Relaxed structures from a DFT study of SiH(NMe2)3 adsorbed on bare AlN(10-10)

They can include metastable forms and reference structures, such as a clean host or a free molecule. Learned potentials proposed many of the starting structures, and made any amorphous part.

A slab (Al48C6H19N51Si), relaxed in r2SCAN+rVV10 with the first 48 atoms held:
125
Lattice="10.556 0 0 -4.6852 8.7729 0 0 0 30" pbc="T T F"
N 8.3 0.931 5.001
N 0.482 2.393 5
N 3.22 3.856 5
N 5.958 5.318 5
N -1.861 6.78 5
N 0.877 8.242 5
Al 1.306 0.851 5.201
Al 4.044 2.313 5.201
Al 6.782 3.775 5.202
Al -1.037 5.237 5.201
Al 1.701 6.699 5.201
Al 4.439 8.161 5.201
Al 6.656 0.716 5.763
N 3.024 0.928 5.84
Al -1.162 2.178 5.763
N 5.762 2.39 5.841
Al 1.576 3.64 5.763
N -2.057 3.853 5.841
Al 4.313 5.102 5.763
N 0.681 5.315 5.84
Al -3.505 6.564 5.763
N 3.419 6.777 5.84
Al -0.767 8.026 5.763
N -4.399 8.239 5.84
N 6.92 0.221 7.64
N -0.898 1.683 7.64
N 1.84 3.146 7.64
N 4.577 4.608 7.64
N -3.241 6.07 7.64
N -0.503 7.532 7.64
Al -0.009 0.019 7.68
Al 2.728 1.482 7.68
Al 5.466 2.944 7.681
Al -2.352 4.406 7.681
Al 0.386 5.868 7.68
Al 3.123 7.33 7.68
Al 5.277 0.003 8.512
N 1.644 0.218 8.535
Al 8.015 1.465 8.512
N 4.381 1.681 8.535
Al 0.197 2.927 8.512
N 7.119 3.143 8.536
Al 2.934 4.389 8.512
N -0.699 4.605 8.535
Al 5.673 5.851 8.512
N 2.038 6.067 8.535
Al -2.146 7.314 8.512
N 4.777 7.529 8.535
Al 1.372 0.727 10.344
N 8.287 0.945 10.316
Al 4.105 2.199 10.343
N 0.477 2.411 10.316
Al 6.84 3.668 10.342
N 3.222 3.883 10.328
Al -0.981 5.129 10.342
N 5.956 5.342 10.33
Al 1.761 6.585 10.343
N -1.881 6.795 10.329
Al 4.505 8.038 10.344
N 0.852 8.255 10.328
Al 6.63 0.749 11.157
N 3.017 0.952 11.216
Al -1.183 2.216 11.153
N 5.747 2.417 11.218
Al 1.562 3.68 11.157
N -2.071 3.88 11.21
Al 4.319 5.146 11.201
N 0.666 5.341 11.218
Al -3.521 6.594 11.235
N 3.403 6.796 11.215
Al -0.807 8.045 11.202
N -4.41 8.258 11.203
N 6.921 0.19 12.989
N -0.883 1.653 12.971
N 1.864 3.127 12.989
Al 2.74 1.441 13.075
Al 5.484 2.92 13.086
Al -2.341 4.383 13.076
N 4.606 4.605 13.053
Al 0.394 5.84 13.086
N -3.236 6.059 13.071
Al 3.149 7.298 13.075
N -0.518 7.506 13.053
Al -4.673 8.749 13.054
Al 5.206 0.127 13.611
Al 7.965 1.56 13.6
Al 0.145 3.021 13.601
Al 2.87 4.517 13.611
N 1.632 0.229 13.846
N 7.148 3.1 13.842
N -0.68 4.557 13.843
N 4.774 7.544 13.847
N 4.388 1.672 13.876
Al 5.63 5.959 13.86
N 2.041 6.056 13.876
Al -2.213 7.409 13.86
N 5.813 5.695 15.937
N -2.098 7.109 15.937
H 2.567 0.46 16.036
H 5.52 3.602 15.964
H -0.195 6.19 15.965
H 4.057 6.889 16.035
H 7.189 4.068 16.091
H -1.51 5.062 16.096
H 3.774 5.149 16.131
H -0.513 8.504 16.129
H 6.121 8.298 16.331
C 6.189 4.335 16.418
C -1.176 6.043 16.421
C 4.432 5.957 16.458
C -1.55 8.404 16.457
Si 6.794 7.039 16.634
H 6.085 4.282 17.506
H -1.075 6.102 17.509
H 4.436 5.969 17.553
H -1.561 8.407 17.553
N 6.857 6.922 18.344
H -2.707 5.07 18.548
H 5.868 8.767 18.547
C 7.423 5.863 19.158
C 6.287 7.975 19.166
H 6.656 5.416 19.806
H -2.339 6.253 19.809
H 5.488 7.583 19.81
H -3.506 8.42 19.82

A slab (Al48C6H19N51Si), relaxed in r2SCAN+rVV10 with the first 48 atoms held:
125
Lattice="10.556 0 0 -4.6852 8.7729 0 0 0 30" pbc="T T F"
N 8.3 0.931 5.001
N 0.482 2.393 5
N 3.22 3.856 5
N 5.958 5.318 5
N -1.861 6.78 5
N 0.877 8.242 5
Al 1.306 0.851 5.201
Al 4.044 2.313 5.201
Al 6.782 3.775 5.202
Al -1.037 5.237 5.201
Al 1.701 6.699 5.201
Al 4.439 8.161 5.201
Al 6.656 0.716 5.763
N 3.024 0.928 5.84
Al -1.162 2.178 5.763
N 5.762 2.39 5.841
Al 1.576 3.64 5.763
N -2.057 3.853 5.841
Al 4.313 5.102 5.763
N 0.681 5.315 5.84
Al -3.505 6.564 5.763
N 3.419 6.777 5.84
Al -0.767 8.026 5.763
N -4.399 8.239 5.84
N 6.92 0.221 7.64
N -0.898 1.683 7.64
N 1.84 3.146 7.64
N 4.577 4.608 7.64
N -3.241 6.07 7.64
N -0.503 7.532 7.64
Al -0.009 0.019 7.68
Al 2.728 1.482 7.68
Al 5.466 2.944 7.681
Al -2.352 4.406 7.681
Al 0.386 5.868 7.68
Al 3.123 7.33 7.68
Al 5.277 0.003 8.512
N 1.644 0.218 8.535
Al 8.015 1.465 8.512
N 4.381 1.681 8.535
Al 0.197 2.927 8.512
N 7.119 3.143 8.536
Al 2.934 4.389 8.512
N -0.699 4.605 8.535
Al 5.673 5.851 8.512
N 2.038 6.067 8.535
Al -2.146 7.314 8.512
N 4.777 7.529 8.535
Al 1.361 0.735 10.334
Al 4.109 2.195 10.346
N 0.463 2.404 10.316
Al 6.843 3.654 10.338
N 3.213 3.875 10.324
Al -0.974 5.124 10.341
N 5.943 5.337 10.31
Al 1.769 6.595 10.344
N -1.87 6.799 10.314
N 0.875 8.266 10.311
N 8.277 0.942 10.352
Al 4.502 8.052 10.366
Al 6.613 0.728 11.242
N 2.992 0.941 11.206
Al 9.375 2.202 11.187
N 5.756 2.411 11.206
Al 1.548 3.675 11.156
N -2.065 3.867 11.208
Al 4.294 5.15 11.178
N 0.677 5.338 11.197
Al 7.032 6.593 11.16
N 3.405 6.817 11.244
Al -0.766 8.061 11.172
N -4.391 8.277 11.266
N -0.455 7.527 12.94
Al 2.76 1.476 13.023
N 1.813 3.109 12.978
N 4.602 4.6 12.999
N 7.291 6.027 12.954
N 6.859 0.186 13.128
N -0.867 1.655 13.055
Al 5.49 2.918 13.059
Al 8.204 4.365 13.062
Al 0.429 5.859 13.056
Al 3.125 7.305 13.147
Al -4.658 8.748 13.134
Al 2.889 4.457 13.63
Al 7.939 1.563 13.673
Al 0.114 3.098 13.663
Al 5.613 5.964 13.68
Al -2.097 7.23 13.651
N 4.347 1.744 13.787
N -0.716 4.646 13.831
Al 5.085 0.108 13.918
N 7.132 3.121 13.856
N 2.066 5.999 13.87
N 4.798 7.523 13.905
N 1.765 0.151 14.002
H -1.888 7.084 15.232
H 0.423 1.925 15.337
Si -2.372 8.632 15.704
H 1.457 3.34 15.841
N -0.363 8.587 15.845
H -0.203 6.453 15.93
H 6.206 5.837 16.015
C 1.044 2.359 16.142
H -2.589 5.689 16.246
H 6.054 0.959 16.321
H 4.549 1.879 16.256
N 2.029 1.391 16.532
C 0.107 7.332 16.492
H 1.2 7.324 16.521
C 4.983 0.935 16.567
C 7.074 6.164 16.647
N -3.386 7.602 16.719
H 5.079 7.741 16.896
H 0.332 2.575 16.952
H 0.082 0.416 17.4
C 5.984 8.104 17.402
H -0.272 7.257 17.519
H 4.911 0.803 17.649
H 6.867 5.738 17.636
C 2.368 1.528 17.937
H 3 2.406 18.128
H 2.899 0.643 18.289
H 5.953 7.762 18.445
H 1.467 1.627 18.56

A slab (Al48C6H19N51Si), relaxed in r2SCAN+rVV10 with the first 48 atoms held:
125
Lattice="10.556 0 0 -4.6852 8.7729 0 0 0 30" pbc="T T F"
N 8.3 0.931 5.001
N 0.482 2.393 5
N 3.22 3.856 5
N 5.958 5.318 5
N -1.861 6.78 5
N 0.877 8.242 5
Al 1.306 0.851 5.201
Al 4.044 2.313 5.201
Al 6.782 3.775 5.202
Al -1.037 5.237 5.201
Al 1.701 6.699 5.201
Al 4.439 8.161 5.201
Al 6.656 0.716 5.763
N 3.024 0.928 5.84
Al -1.162 2.178 5.763
N 5.762 2.39 5.841
Al 1.576 3.64 5.763
N -2.057 3.853 5.841
Al 4.313 5.102 5.763
N 0.681 5.315 5.84
Al -3.505 6.564 5.763
N 3.419 6.777 5.84
Al -0.767 8.026 5.763
N -4.399 8.239 5.84
N 6.92 0.221 7.64
N -0.898 1.683 7.64
N 1.84 3.146 7.64
N 4.577 4.608 7.64
N -3.241 6.07 7.64
N -0.503 7.532 7.64
Al -0.009 0.019 7.68
Al 2.728 1.482 7.68
Al 5.466 2.944 7.681
Al -2.352 4.406 7.681
Al 0.386 5.868 7.68
Al 3.123 7.33 7.68
Al 5.277 0.003 8.512
N 1.644 0.218 8.535
Al 8.015 1.465 8.512
N 4.381 1.681 8.535
Al 0.197 2.927 8.512
N 7.119 3.143 8.536
Al 2.934 4.389 8.512
N -0.699 4.605 8.535
Al 5.673 5.851 8.512
N 2.038 6.067 8.535
Al -2.146 7.314 8.512
N 4.777 7.529 8.535
Al 1.363 0.731 10.344
N 8.292 0.951 10.315
Al 4.104 2.202 10.341
N 0.463 2.407 10.331
Al 6.844 3.66 10.343
N 3.211 3.882 10.325
Al -0.975 5.124 10.348
N 5.95 5.333 10.312
Al 1.769 6.586 10.347
N -1.879 6.799 10.328
Al 4.496 8.053 10.331
N 0.873 8.261 10.32
Al 6.644 0.765 11.182
N 3.008 0.951 11.208
Al 9.355 2.21 11.2
N 5.742 2.421 11.206
Al 1.558 3.674 11.172
N -2.069 3.882 11.215
Al 4.32 5.131 11.198
N 0.675 5.343 11.222
Al 7.022 6.574 11.201
N 3.43 6.804 11.23
Al -0.783 8.059 11.169
N 6.126 8.248 11.226
Al 0.036 0.015 13.036
N 6.935 0.193 12.976
N 9.658 1.649 13.033
N 1.848 3.124 13.019
N 4.594 4.621 13.014
N 7.297 6.051 13.02
Al 3.111 7.297 13.042
N -0.482 7.509 13.015
Al 2.751 1.45 13.076
Al 5.495 2.926 13.077
Al 8.2 4.361 13.087
Al 0.41 5.838 13.098
Al 5.223 0.137 13.62
Al 0.117 3.053 13.626
Al -2.203 7.402 13.639
Al 2.89 4.5 13.653
N 1.662 0.18 13.823
Al 7.952 1.518 13.845
N 4.388 1.675 13.844
N 7.128 3.108 13.843
N -0.698 4.597 13.855
Al 5.683 5.829 13.94
N 2.067 6.053 13.871
N 4.787 7.563 13.997
N 8.129 0.682 15.643
H 1.798 8.096 15.596
Si 4.585 7.9 15.7
H 0.932 1.145 15.791
N 5.791 5.553 15.765
H 6.049 1.062 15.91
H 7.756 4.724 15.937
H 5.258 3.498 16.05
H 3.908 4.659 16.044
C 6.775 0.259 16.093
H -2.922 6.491 16.142
H -1.113 2.265 16.203
C 4.96 4.516 16.342
C 7.128 5.532 16.335
H 3.649 7.012 16.408
C 8.533 1.78 16.557
H 7.745 2.536 16.57
C 0.878 0.701 16.783
N 5.807 8.376 16.812
H 1.895 0.342 16.995
H 6.779 0.038 17.165
H 4.962 4.571 17.441
H 7.089 5.426 17.427
H 0.632 1.463 17.537
H 8.712 1.405 17.568
H 5.144 6.873 18.129
C 5.763 7.77 18.132
H -3.785 7.487 18.458
H 5.36 8.467 18.883
